Relaxed structures from a DFT study of Ru on Co's site at the basal ⟨a⟩ edge dislocation in Co (P63/mmc)

They can include metastable forms and reference structures, such as a clean host or a free molecule. Learned potentials proposed many of the starting structures, and made any amorphous part.

The defect in the dipole's cell (Co743Ru, net moment 1234 μB), relaxed in RPBE with the first 502 atoms held:
744
Lattice="39.1538 0 0 0.0682 24.4975 2.1788 0 0 8.7151" pbc="T T T"
Co 9.427 5.296 0.511
Co 12.111 5.293 0.528
Co 4.012 5.225 0.642
Co 6.728 5.303 0.561
Co 14.832 5.261 0.603
Co 38.115 0.956 0.746
Co 1.569 1.085 0.725
Co 4.181 1.202 0.7
Co 14.694 1.227 0.691
Co 6.795 1.272 0.68
Co 9.428 1.291 0.673
Co 12.07 1.279 0.676
Co 25.227 4.828 0.71
Co 27.77 4.785 0.712
Co 30.311 4.782 0.713
Co 32.853 4.818 0.712
Co 22.678 4.904 0.705
Co 35.397 4.888 0.71
Co 20.113 5.01 0.694
Co 37.952 4.985 0.704
Co 1.378 5.101 0.686
Co 17.511 5.135 0.667
Co 35.516 0.841 0.763
Co 5.88 9.446 0.857
Co 10.704 9.447 0.927
Co 8.297 9.457 0.914
Co 13.114 9.45 0.887
Co 8.098 3.301 1.234
Co 10.758 3.294 1.22
Co 2.815 3.167 1.345
Co 16.056 3.208 1.316
Co 5.452 3.277 1.287
Co 13.414 3.287 1.257
Co 31.605 2.765 1.446
Co 34.178 2.823 1.438
Co 36.756 2.914 1.421
Co 0.197 3.033 1.391
Co 18.688 3.068 1.37
Co 26.546 6.84 1.409
Co 29.05 6.818 1.407
Co 31.555 6.834 1.409
Co 24.046 6.899 1.417
Co 34.058 6.886 1.416
Co 21.556 6.989 1.432
Co 36.555 6.968 1.428
Co 39.034 7.077 1.449
Co 31.516 10.929 1.363
Co 33.972 10.98 1.388
Co 36.426 11.074 1.426
Co 36.335 15.195 1.408
Co 19.091 7.109 1.463
Co 2.326 7.209 1.496
Co 16.668 7.256 1.538
Co 38.873 11.199 1.466
Co 2.159 11.333 1.507
Co 16.831 11.371 1.524
Co 38.774 15.333 1.453
Co 2.073 15.455 1.482
Co 4.541 15.55 1.504
Co 7.018 15.61 1.521
Co 9.498 15.634 1.53
Co 11.977 15.621 1.527
Co 14.454 15.571 1.511
Co 4.726 7.351 1.606
Co 4.603 11.448 1.552
Co 7.053 11.51 1.598
Co 9.497 11.519 1.625
Co 11.937 11.513 1.614
Co 14.385 11.471 1.573
Co 7.105 7.394 1.748
Co 14.284 7.38 1.679
Co 9.499 7.357 1.81
Co 11.901 7.366 1.789
Co 8.084 5.301 2.708
Co 10.768 5.293 2.689
Co 13.466 5.29 2.739
Co 2.685 5.163 2.847
Co 16.184 5.202 2.819
Co 5.364 5.279 2.782
Co 24.104 8.946 2.848
Co 26.58 8.887 2.831
Co 29.059 8.865 2.824
Co 31.539 8.88 2.83
Co 34.017 8.931 2.846
Co 33.962 13.03 2.791
Co 36.408 13.135 2.837
Co 36.248 17.255 2.838
Co 36.815 0.895 2.934
Co 0.264 1.021 2.915
Co 2.875 1.147 2.892
Co 5.487 1.244 2.867
Co 16.001 1.18 2.883
Co 8.109 1.286 2.854
Co 10.75 1.288 2.852
Co 13.384 1.26 2.861
Co 26.499 4.802 2.89
Co 29.041 4.779 2.891
Co 31.582 4.795 2.891
Co 34.124 4.849 2.89
Co 23.953 4.862 2.887
Co 36.673 4.933 2.886
Co 0.084 5.042 2.875
Co 21.398 4.954 2.88
Co 18.818 5.07 2.862
Co 21.639 9.041 2.872
Co 36.488 9.019 2.867
Co 38.945 9.135 2.894
Co 19.189 9.169 2.905
Co 2.234 9.27 2.934
Co 38.848 13.268 2.879
Co 2.138 13.397 2.919
Co 38.682 17.392 2.898
Co 2 17.507 2.923
Co 4.494 17.596 2.936
Co 14.507 17.618 2.94
Co 6.996 17.656 2.944
Co 9.501 17.681 2.947
Co 12.005 17.668 2.946
Co 1.774 21.559 2.94
Co 4.356 21.657 2.92
Co 6.929 21.723 2.91
Co 12.077 21.736 2.91
Co 14.652 21.68 2.919
Co 9.502 21.751 2.907
Co 34.22 0.796 2.95
Co 16.754 9.315 2.956
Co 4.665 9.403 2.997
Co 14.325 9.43 3.032
Co 4.591 13.5 2.958
Co 14.402 13.522 2.971
Co 7.047 13.562 2.987
Co 9.499 13.581 2.998
Co 11.949 13.57 2.994
Co 35.703 21.3 3.024
Co 38.328 21.434 2.974
Co 9.501 9.449 3.107
Co 7.091 9.462 3.068
Co 11.908 9.45 3.091
Co 6.774 3.299 3.437
Co 9.428 3.297 3.399
Co 12.088 3.293 3.412
Co 1.503 3.099 3.549
Co 17.375 3.14 3.523
Co 4.133 3.23 3.496
Co 14.736 3.26 3.465
Co 32.892 2.789 3.622
Co 35.466 2.864 3.609
Co 38.051 2.971 3.586
Co 27.798 6.824 3.586
Co 30.302 6.821 3.586
Co 22.799 6.94 3.602
Co 25.295 6.865 3.591
Co 32.807 6.855 3.591
Co 35.308 6.923 3.6
Co 20.319 7.046 3.622
Co 37.798 7.02 3.615
Co 1.109 7.141 3.646
Co 32.744 10.949 3.552
Co 35.2 11.022 3.585
Co 37.65 11.134 3.625
Co 35.12 15.127 3.555
Co 37.553 15.265 3.612
Co 0.845 15.397 3.647
Co 3.142 19.59 3.646
Co 5.689 19.667 3.643
Co 8.231 19.712 3.642
Co 10.772 19.718 3.642
Co 13.314 19.685 3.644
Co 36.955 23.383 3.635
Co 0.411 23.512 3.613
Co 3.012 23.633 3.595
Co 5.606 23.722 3.579
Co 13.402 23.739 3.573
Co 15.998 23.662 3.589
Co 8.2 23.768 3.565
Co 10.802 23.773 3.561
Co 17.873 7.18 3.671
Co 3.531 7.281 3.721
Co 0.939 11.266 3.665
Co 18.051 11.304 3.68
Co 3.38 11.396 3.708
Co 15.61 11.429 3.727
Co 3.305 15.506 3.672
Co 5.779 15.585 3.692
Co 8.258 15.627 3.706
Co 10.738 15.632 3.709
Co 13.216 15.601 3.699
Co 37.147 19.369 3.677
Co 0.583 19.487 3.654
Co 34.343 23.275 3.661
Co 15.473 7.331 3.782
Co 5.828 11.487 3.755
Co 8.277 11.519 3.794
Co 10.717 11.517 3.803
Co 13.16 11.499 3.775
Co 5.916 7.396 3.861
Co 13.095 7.382 3.925
Co 8.299 7.373 3.97
Co 10.701 7.354 3.988
Co 6.728 5.302 4.919
Co 9.427 5.296 4.868
Co 12.111 5.294 4.886
Co 14.694 1.227 5.049
Co 6.795 1.272 5.037
Co 9.428 1.291 5.031
Co 12.07 1.279 5.034
Co 1.378 5.101 5.043
Co 17.511 5.135 5.024
Co 4.011 5.226 4.999
Co 14.831 5.261 4.96
Co 25.342 8.911 5.017
Co 27.82 8.871 5.004
Co 30.299 8.868 5.004
Co 32.779 8.901 5.016
Co 22.87 8.989 5.038
Co 35.254 8.971 5.035
Co 35.186 13.076 4.993
Co 37.628 13.2 5.037
Co 35.048 17.182 4.961
Co 35.516 0.841 5.121
Co 38.115 0.956 5.104
Co 1.569 1.085 5.083
Co 4.181 1.202 5.058
Co 25.227 4.828 5.067
Co 27.77 4.785 5.07
Co 30.311 4.782 5.07
Co 32.853 4.818 5.07
Co 22.678 4.904 5.063
Co 35.397 4.888 5.068
Co 20.113 5.01 5.052
Co 37.952 4.985 5.061
Co 20.412 9.102 5.065
Co 37.719 9.074 5.058
Co 1.014 9.201 5.09
Co 17.97 9.241 5.106
Co 3.45 9.34 5.14
Co 0.915 13.334 5.078
Co 3.363 13.453 5.117
Co 15.628 13.481 5.131
Co 37.459 17.326 5.054
Co 0.76 17.452 5.092
Co 3.245 17.555 5.109
Co 5.744 17.63 5.119
Co 13.257 17.647 5.123
Co 8.248 17.673 5.125
Co 10.753 17.679 5.126
Co 0.477 21.499 5.134
Co 3.067 21.612 5.108
Co 5.642 21.695 5.093
Co 8.215 21.742 5.087
Co 10.789 21.749 5.087
Co 13.364 21.713 5.092
Co 5.88 9.446 5.214
Co 15.539 9.382 5.171
Co 13.114 9.45 5.245
Co 5.819 13.536 5.153
Co 8.274 13.576 5.174
Co 10.724 13.579 5.176
Co 13.175 13.552 5.164
Co 37.018 21.367 5.176
Co 10.704 9.447 5.285
Co 8.297 9.457 5.272
Co 5.452 3.278 5.645
Co 8.099 3.301 5.591
Co 10.759 3.294 5.577
Co 13.414 3.287 5.615
Co 0.197 3.033 5.748
Co 18.688 3.068 5.727
Co 2.815 3.167 5.703
Co 16.056 3.208 5.674
Co 31.516 10.929 5.72
Co 33.972 10.98 5.746
Co 6.902 23.75 5.75
Co 9.5 23.775 5.739
Co 12.103 23.761 5.744
Co 31.605 2.765 5.803
Co 34.178 2.823 5.795
Co 36.756 2.914 5.778
Co 26.546 6.84 5.767
Co 29.05 6.818 5.765
Co 31.555 6.834 5.767
Co 24.046 6.899 5.774
Co 34.058 6.886 5.774
Co 21.556 6.989 5.789
Co 36.555 6.968 5.786
Co 19.091 7.109 5.82
Co 39.034 7.077 5.806
Co 36.426 11.074 5.784
Co 38.873 11.199 5.823
Co 36.335 15.195 5.766
Co 38.774 15.333 5.81
Co 2.073 15.455 5.839
Co 38.447 19.429 5.842
Co 1.865 19.542 5.828
Co 4.416 19.633 5.823
Co 6.96 19.694 5.821
Co 9.501 19.72 5.82
Co 12.043 19.706 5.822
Co 14.587 19.655 5.824
Co 35.649 23.324 5.827
Co 38.261 23.447 5.803
Co 1.712 23.575 5.783
Co 4.309 23.683 5.766
Co 14.7 23.706 5.76
Co 2.326 7.209 5.854
Co 16.668 7.256 5.895
Co 2.159 11.333 5.865
Co 4.603 11.448 5.91
Co 16.831 11.371 5.882
Co 14.385 11.471 5.93
Co 4.541 15.55 5.861
Co 7.018 15.61 5.879
Co 9.498 15.634 5.888
Co 11.977 15.621 5.884
Co 14.454 15.571 5.869
Co 35.831 19.305 5.878
Co 4.726 7.352 5.964
Co 14.284 7.38 6.036
Co 7.053 11.51 5.956
Co 9.497 11.519 5.982
Co 11.937 11.513 5.972
Co 7.105 7.393 6.106
Co 11.901 7.366 6.147
Co 9.498 7.357 6.167
Co 10.768 5.293 7.047
Co 5.364 5.28 7.14
Co 8.084 5.301 7.065
Co 13.467 5.29 7.097
Co 33.962 13.03 7.148
Co 2.875 1.147 7.249
Co 5.487 1.244 7.225
Co 16.001 1.18 7.24
Co 8.109 1.286 7.211
Co 10.75 1.288 7.21
Co 13.385 1.26 7.218
Co 26.499 4.802 7.247
Co 29.041 4.779 7.249
Co 31.582 4.795 7.249
Co 34.124 4.849 7.248
Co 23.953 4.862 7.244
Co 36.673 4.933 7.244
Co 0.084 5.042 7.233
Co 21.398 4.954 7.237
Co 18.818 5.07 7.22
Co 2.685 5.163 7.205
Co 16.184 5.202 7.176
Co 24.104 8.946 7.205
Co 26.58 8.887 7.188
Co 29.059 8.865 7.181
Co 31.539 8.88 7.188
Co 34.017 8.931 7.204
Co 21.639 9.041 7.229
Co 36.488 9.019 7.225
Co 36.408 13.135 7.194
Co 38.848 13.268 7.237
Co 36.248 17.255 7.195
Co 34.22 0.796 7.308
Co 36.815 0.895 7.292
Co 0.264 1.021 7.273
Co 38.945 9.135 7.252
Co 19.189 9.169 7.262
Co 2.234 9.27 7.291
Co 16.754 9.314 7.314
Co 2.138 13.397 7.276
Co 4.591 13.5 7.315
Co 14.402 13.522 7.328
Co 7.047 13.562 7.345
Co 38.682 17.392 7.256
Co 2 17.507 7.28
Co 4.494 17.596 7.293
Co 14.507 17.618 7.297
Co 6.996 17.656 7.302
Co 9.501 17.681 7.305
Co 12.005 17.668 7.304
Co 38.328 21.434 7.332
Co 1.774 21.558 7.298
Co 4.356 21.658 7.278
Co 6.929 21.723 7.268
Co 12.077 21.736 7.267
Co 14.652 21.68 7.276
Co 9.502 21.751 7.265
Co 4.665 9.403 7.354
Co 14.325 9.43 7.389
Co 7.091 9.461 7.426
Co 11.908 9.45 7.449
Co 9.499 13.581 7.356
Co 11.949 13.57 7.351
Co 35.703 21.3 7.382
Co 9.501 9.449 7.464
Co 6.773 3.299 7.794
Co 9.428 3.296 7.756
Co 12.088 3.293 7.769
Co 14.736 3.26 7.823
Co 38.051 2.971 7.944
Co 1.503 3.099 7.906
Co 17.375 3.14 7.881
Co 4.133 3.23 7.853
Co 27.798 6.824 7.944
Co 30.302 6.821 7.944
Co 25.295 6.865 7.948
Co 32.807 6.855 7.948
Co 32.744 10.949 7.909
Co 35.2 11.022 7.943
Co 35.12 15.127 7.912
Co 5.605 23.722 7.937
Co 13.402 23.739 7.93
Co 15.998 23.662 7.947
Co 8.2 23.768 7.922
Co 10.802 23.773 7.919
Co 32.892 2.789 7.979
Co 35.466 2.864 7.967
Co 22.799 6.94 7.959
Co 35.308 6.923 7.958
Co 20.319 7.046 7.98
Co 37.798 7.02 7.973
Co 1.109 7.141 8.003
Co 17.873 7.18 8.028
Co 37.65 11.134 7.982
Co 0.939 11.266 8.022
Co 18.051 11.304 8.037
Co 37.553 15.265 7.969
Co 0.845 15.397 8.005
Co 3.305 15.506 8.03
Co 5.779 15.585 8.049
Co 37.147 19.368 8.035
Co 0.583 19.487 8.012
Co 3.142 19.59 8.003
Co 5.689 19.667 8
Co 8.231 19.712 7.999
Co 10.772 19.718 8
Co 13.314 19.685 8.001
Co 34.343 23.275 8.018
Co 36.955 23.383 7.993
Co 0.411 23.512 7.971
Co 3.012 23.633 7.953
Co 3.531 7.281 8.078
Co 15.473 7.33 8.139
Co 3.38 11.396 8.066
Co 15.61 11.429 8.085
Co 5.828 11.487 8.112
Co 13.16 11.5 8.132
Co 8.258 15.627 8.063
Co 10.738 15.632 8.067
Co 13.216 15.601 8.056
Co 5.916 7.397 8.218
Co 8.276 11.519 8.152
Co 10.717 11.517 8.16
Co 8.298 7.372 8.327
Co 10.701 7.354 8.346
Co 13.095 7.382 8.282
Co 35.186 13.076 9.35
Co 35.048 17.182 9.318
Co 25.342 8.911 9.374
Co 27.82 8.871 9.362
Co 30.299 8.868 9.361
Co 32.779 8.901 9.373
Co 22.87 8.989 9.395
Co 35.254 8.971 9.392
Co 20.412 9.102 9.423
Co 37.719 9.074 9.416
Co 1.014 9.201 9.448
Co 37.628 13.2 9.395
Co 0.915 13.334 9.435
Co 37.459 17.326 9.411
Co 0.76 17.452 9.449
Co 5.642 21.695 9.45
Co 8.215 21.742 9.444
Co 10.789 21.749 9.444
Co 13.364 21.713 9.449
Co 17.97 9.241 9.464
Co 3.45 9.34 9.498
Co 15.539 9.382 9.529
Co 3.363 13.453 9.475
Co 5.819 13.536 9.511
Co 15.628 13.481 9.489
Co 8.274 13.576 9.531
Co 10.724 13.579 9.534
Co 13.175 13.551 9.521
Co 3.245 17.555 9.466
Co 5.744 17.63 9.477
Co 13.257 17.647 9.48
Co 8.248 17.673 9.482
Co 10.753 17.679 9.484
Co 37.018 21.367 9.533
Co 0.477 21.499 9.492
Co 3.066 21.612 9.465
Co 1.712 23.575 10.14
Co 4.309 23.683 10.124
Co 6.902 23.75 10.108
Co 14.7 23.706 10.117
Co 9.5 23.776 10.097
Co 12.103 23.761 10.102
Co 35.831 19.305 10.236
Co 38.447 19.429 10.2
Co 1.865 19.542 10.185
Co 4.416 19.632 10.18
Co 6.96 19.694 10.178
Co 9.501 19.72 10.178
Co 12.043 19.706 10.179
Co 14.587 19.655 10.181
Co 35.649 23.324 10.184
Co 38.261 23.447 10.16
Co 19.923 0.989 0.741
Co 17.308 1.121 0.717
Co 27.726 0.734 0.792
Co 30.329 0.728 0.792
Co 25.126 0.775 0.778
Co 32.925 0.763 0.779
Co 22.528 0.866 0.761
Co 24.244 15.069 1.341
Co 29.032 2.75 1.447
Co 23.881 2.839 1.432
Co 26.456 2.774 1.444
Co 21.294 2.94 1.408
Co 26.616 10.934 1.365
Co 29.066 10.917 1.357
Co 24.161 10.993 1.392
Co 21.71 11.097 1.434
Co 21.819 15.225 1.414
Co 19.269 11.234 1.478
Co 19.379 15.365 1.459
Co 16.924 15.484 1.489
Co 29.078 17.145 2.544
Co 26.679 17.123 2.584
Co 31.478 17.115 2.583
Co 26.63 12.981 2.75
Co 29.071 12.98 2.728
Co 31.512 12.982 2.747
Co 24.29 17.073 2.736
Co 33.857 17.12 2.711
Co 24.178 13.038 2.796
Co 21.734 13.157 2.839
Co 21.909 17.288 2.847
Co 23.829 0.815 2.949
Co 21.226 0.923 2.929
Co 18.616 1.056 2.908
Co 19.297 13.301 2.888
Co 16.854 13.429 2.931
Co 19.474 17.422 2.902
Co 17 17.534 2.926
Co 17.231 21.589 2.936
Co 26.424 0.748 2.966
Co 29.028 0.726 2.973
Co 31.628 0.74 2.965
Co 22.459 21.323 3.023
Co 19.829 21.467 2.968
Co 25.105 21.242 3.107
Co 27.76 21.21 3.131
Co 30.419 21.202 3.127
Co 33.067 21.208 3.081
Co 27.873 15.049 3.433
Co 30.278 15.046 3.433
Co 27.842 10.921 3.537
Co 30.291 10.92 3.537
Co 25.462 15.041 3.487
Co 32.692 15.041 3.481
Co 25.169 2.802 3.618
Co 27.744 2.756 3.624
Co 30.319 2.753 3.626
Co 22.59 2.885 3.6
Co 19.994 3.002 3.57
Co 22.934 11.04 3.591
Co 25.388 10.958 3.554
Co 20.489 11.163 3.635
Co 23.023 15.131 3.567
Co 20.598 15.297 3.618
Co 15.859 19.616 3.647
Co 21.209 23.411 3.628
Co 18.598 23.547 3.607
Co 18.152 15.428 3.654
Co 15.69 15.532 3.679
Co 34.492 19.244 3.731
Co 20.998 19.399 3.675
Co 18.415 19.518 3.655
Co 26.456 23.234 3.676
Co 29.094 23.211 3.682
Co 31.729 23.22 3.678
Co 23.824 23.299 3.656
Co 23.641 19.248 3.755
Co 26.422 19.207 3.84
Co 29.093 19.204 3.847
Co 31.774 19.196 3.811
Co 27.878 17.138 4.73
Co 30.283 17.134 4.732
Co 25.489 17.113 4.819
Co 32.669 17.1 4.816
Co 27.851 12.98 4.912
Co 30.291 12.979 4.912
Co 32.737 12.998 4.946
Co 25.403 13.004 4.951
Co 22.956 13.091 5
Co 20.517 13.23 5.043
Co 23.104 17.192 4.977
Co 27.727 0.733 5.15
Co 30.329 0.728 5.149
Co 25.126 0.776 5.135
Co 32.925 0.763 5.137
Co 22.526 0.866 5.117
Co 19.921 0.989 5.097
Co 17.308 1.122 5.074
Co 18.076 13.368 5.088
Co 20.695 17.356 5.061
Co 18.24 17.482 5.096
Co 15.755 17.579 5.113
Co 18.525 21.532 5.128
Co 15.939 21.639 5.104
Co 34.386 21.243 5.23
Co 23.774 21.258 5.237
Co 21.135 21.399 5.17
Co 26.431 21.211 5.3
Co 29.091 21.206 5.314
Co 31.746 21.199 5.286
Co 26.668 15.037 5.629
Co 31.483 15.038 5.631
Co 29.075 15.051 5.605
Co 26.616 10.933 5.721
Co 29.066 10.918 5.714
Co 24.162 10.992 5.749
Co 24.245 15.087 5.701
Co 33.905 15.071 5.696
Co 29.032 2.75 5.804
Co 23.88 2.838 5.789
Co 26.457 2.774 5.801
Co 21.294 2.94 5.766
Co 21.71 11.098 5.792
Co 19.269 11.234 5.836
Co 21.813 15.217 5.775
Co 19.377 15.364 5.817
Co 16.923 15.484 5.847
Co 19.7 19.46 5.841
Co 17.134 19.57 5.829
Co 33.038 23.241 5.85
Co 25.136 23.251 5.843
Co 22.518 23.351 5.818
Co 19.902 23.481 5.795
Co 17.296 23.609 5.776
Co 22.301 19.329 5.869
Co 27.771 23.217 5.858
Co 30.413 23.211 5.86
Co 25.031 19.222 5.95
Co 27.761 19.203 6.017
Co 30.431 19.2 6.016
Co 33.133 19.204 5.952
Co 26.686 17.108 6.934
Co 29.082 17.146 6.901
Co 31.48 17.114 6.941
Co 26.633 12.98 7.104
Co 29.072 12.98 7.086
Co 31.513 12.982 7.104
Co 24.306 17.146 7.075
Co 33.858 17.119 7.068
Co 24.175 13.039 7.152
Co 21.734 13.16 7.201
Co 19.297 13.301 7.245
Co 21.911 17.282 7.206
Co 26.425 0.748 7.321
Co 29.029 0.728 7.329
Co 31.628 0.741 7.323
Co 23.827 0.815 7.304
Co 21.224 0.927 7.286
Co 18.615 1.057 7.266
Co 16.854 13.429 7.289
Co 19.474 17.422 7.261
Co 17 17.534 7.284
Co 19.824 21.469 7.325
Co 17.23 21.589 7.293
Co 33.067 21.209 7.438
Co 22.443 21.336 7.373
Co 25.102 21.219 7.452
Co 27.762 21.204 7.487
Co 30.421 21.203 7.483
Co 25.459 15.025 7.829
Co 27.871 15.047 7.793
Co 30.278 15.046 7.79
Co 32.692 15.041 7.839
Co 19.994 3.003 7.928
Co 27.842 10.92 7.895
Co 30.291 10.92 7.894
Co 22.934 11.039 7.949
Co 25.388 10.957 7.911
Co 23.033 15.153 7.919
Co 25.169 2.801 7.975
Co 27.744 2.756 7.982
Co 30.32 2.753 7.984
Co 22.589 2.885 7.958
Co 20.489 11.164 7.993
Co 20.599 15.294 7.977
Co 18.153 15.428 8.012
Co 15.69 15.532 8.037
Co 23.62 19.278 8.047
Co 20.994 19.4 8.031
Co 18.414 19.518 8.012
Co 15.859 19.616 8.004
Co 26.451 23.232 8.027
Co 29.091 23.211 8.039
Co 31.729 23.221 8.036
Co 23.827 23.299 8.007
Co 21.208 23.416 7.986
Co 18.597 23.548 7.964
Co 26.423 19.19 8.14
Co 34.493 19.244 8.089
Co 29.095 19.208 8.205
Co 31.774 19.196 8.169
Co 27.884 17.146 9.091
Co 30.285 17.134 9.09
Co 25.509 17.031 9.159
Co 32.669 17.099 9.174
Co 25.406 13.002 9.306
Co 27.853 12.977 9.269
Co 30.291 12.979 9.27
Co 32.737 12.998 9.304
Co 23.123 17.219 9.33
Co 22.953 13.092 9.353
Co 20.516 13.231 9.401
Co 18.077 13.369 9.446
Co 20.703 17.356 9.416
Co 18.242 17.482 9.453
Co 15.756 17.579 9.47
Co 21.132 21.404 9.526
Co 18.526 21.532 9.487
Co 15.94 21.639 9.462
Co 26.45 21.232 9.641
Co 31.745 21.199 9.644
Co 34.385 21.243 9.588
Co 23.752 21.296 9.578
Co 29.094 21.21 9.669
Co 26.672 15.033 9.996
Co 31.484 15.038 9.989
Co 29.077 15.05 9.962
Co 33.905 15.071 10.054
Co 17.296 23.609 10.134
Co 22.294 19.339 10.229
Co 19.701 19.46 10.198
Co 17.134 19.57 10.186
Co 27.775 23.223 10.217
Co 30.414 23.213 10.218
Co 33.038 23.241 10.207
Co 25.138 23.252 10.203
Co 22.513 23.358 10.18
Co 19.901 23.483 10.153
Ru 25.013 19.205 10.293
Co 33.134 19.204 10.309
Co 27.767 19.211 10.375
Co 30.428 19.201 10.374
